Relaxed point defects in CdAs2O6 (P-31m)

Each is one defect in a periodic cell, named by the atoms that it adds and removes. Nearby atoms may have rearranged, and its site needn't be the most stable one. Unless it was free, the lattice is the bulk crystal's, which may come from another functional.

One O vacancy (As24Cd12O71), relaxed in HSE06:
107
Lattice="9.6611 0 -4.9272 -4.8306 8.3668 -4.9272 9.6611 16.7336 -4.9272" pbc="T T T"
O 13.579 23.566 -13.368
As 12.062 23.708 -12.352
O 8.147 14.115 -11.318
O 10.567 15.153 -11.311
O 7.841 16.734 -11.314
O 12.68 16.734 -11.315
O 10.567 18.314 -11.311
O 15.383 18.322 -11.334
O 8.147 19.352 -11.318
O 12.977 19.367 -11.319
O 10.253 20.926 -11.327
O 8.14 22.489 -11.322
Cd 7.215 12.523 -9.87
Cd 9.653 16.734 -9.875
Cd 14.481 16.734 -9.882
Cd 7.215 20.945 -9.87
Cd 12.067 20.931 -9.877
Cd 4.866 16.734 -9.837
O 6.321 10.882 -8.459
O 6.321 22.585 -8.459
O 3.918 9.901 -8.441
O 8.772 9.887 -8.437
O 11.165 10.977 -8.43
O 4.235 12.523 -8.44
O 9.044 12.54 -8.437
O 13.881 12.551 -8.426
O 6.323 14.113 -8.437
O 11.152 14.122 -8.414
O 15.987 14.124 -8.438
O 3.91 15.139 -8.417
O 8.738 15.161 -8.422
O 13.565 15.169 -8.417
O 6.634 16.734 -8.431
O 11.457 16.734 -8.41
O 16.284 16.734 -8.438
O 3.91 18.328 -8.417
O 8.738 18.306 -8.422
O 13.565 18.298 -8.417
O 11.152 19.346 -8.414
O 6.323 19.355 -8.437
O 4.235 20.944 -8.44
O 9.044 20.927 -8.437
As 4.842 5.617 -7.43
As 7.256 7.08 -7.386
As 7.256 9.654 -7.386
As 2.401 9.759 -7.425
As 12.071 9.765 -7.402
As 4.842 11.117 -7.43
As 9.642 11.137 -7.428
As 14.485 11.16 -7.403
As 4.817 13.917 -7.416
As 9.641 13.933 -7.414
As 14.478 13.946 -7.418
As 2.411 15.335 -7.401
As 7.223 15.327 -7.422
As 12.058 15.339 -7.399
As 2.411 18.132 -7.401
As 7.223 18.14 -7.422
As 12.058 18.128 -7.399
As 4.817 19.55 -7.416
As 9.641 19.534 -7.414
O 8.133 2.615 -6.401
O 5.442 4.214 -6.421
O 10.232 4.194 -6.403
O 3.321 5.765 -6.425
O 8.124 5.779 -6.438
O 0.898 6.792 -6.407
O 5.712 6.838 -6.394
O 10.566 6.79 -6.4
O -1.848 8.367 -6.369
O 2.987 8.367 -6.405
O 0.898 9.942 -6.407
O 5.712 9.896 -6.394
O 10.566 9.944 -6.4
O -1.521 10.978 -6.395
O 3.321 10.968 -6.425
O 8.124 10.955 -6.438
O 0.592 12.542 -6.4
O 5.442 12.52 -6.421
O 10.232 12.54 -6.403
O 3.316 14.101 -6.392
O 8.133 14.119 -6.401
O 5.722 15.145 -6.407
O 10.544 15.16 -6.387
O 7.801 16.734 -6.406
O 7.915 8.367 -6.222
Cd 7.243 4.211 -4.956
Cd 0.046 8.367 -4.966
Cd 7.243 12.522 -4.956
Cd 9.547 16.734 -5.015
Cd 4.804 8.367 -4.923
Cd 2.406 12.536 -4.949
O 6.326 2.609 -3.511
O 4.22 4.182 -3.499
O 1.504 5.757 -3.503
O 6.329 5.754 -3.49
O -0.889 6.847 -3.51
O 3.919 6.791 -3.487
O 1.828 8.367 -3.493
O 6.635 8.367 -3.473
O 3.919 9.942 -3.487
O 6.329 10.979 -3.49
As 4.817 2.787 -2.491
As -0.019 5.596 -2.5
As 4.824 5.574 -2.476
As 2.41 6.969 -2.475
O 0.883 1.573 -1.46
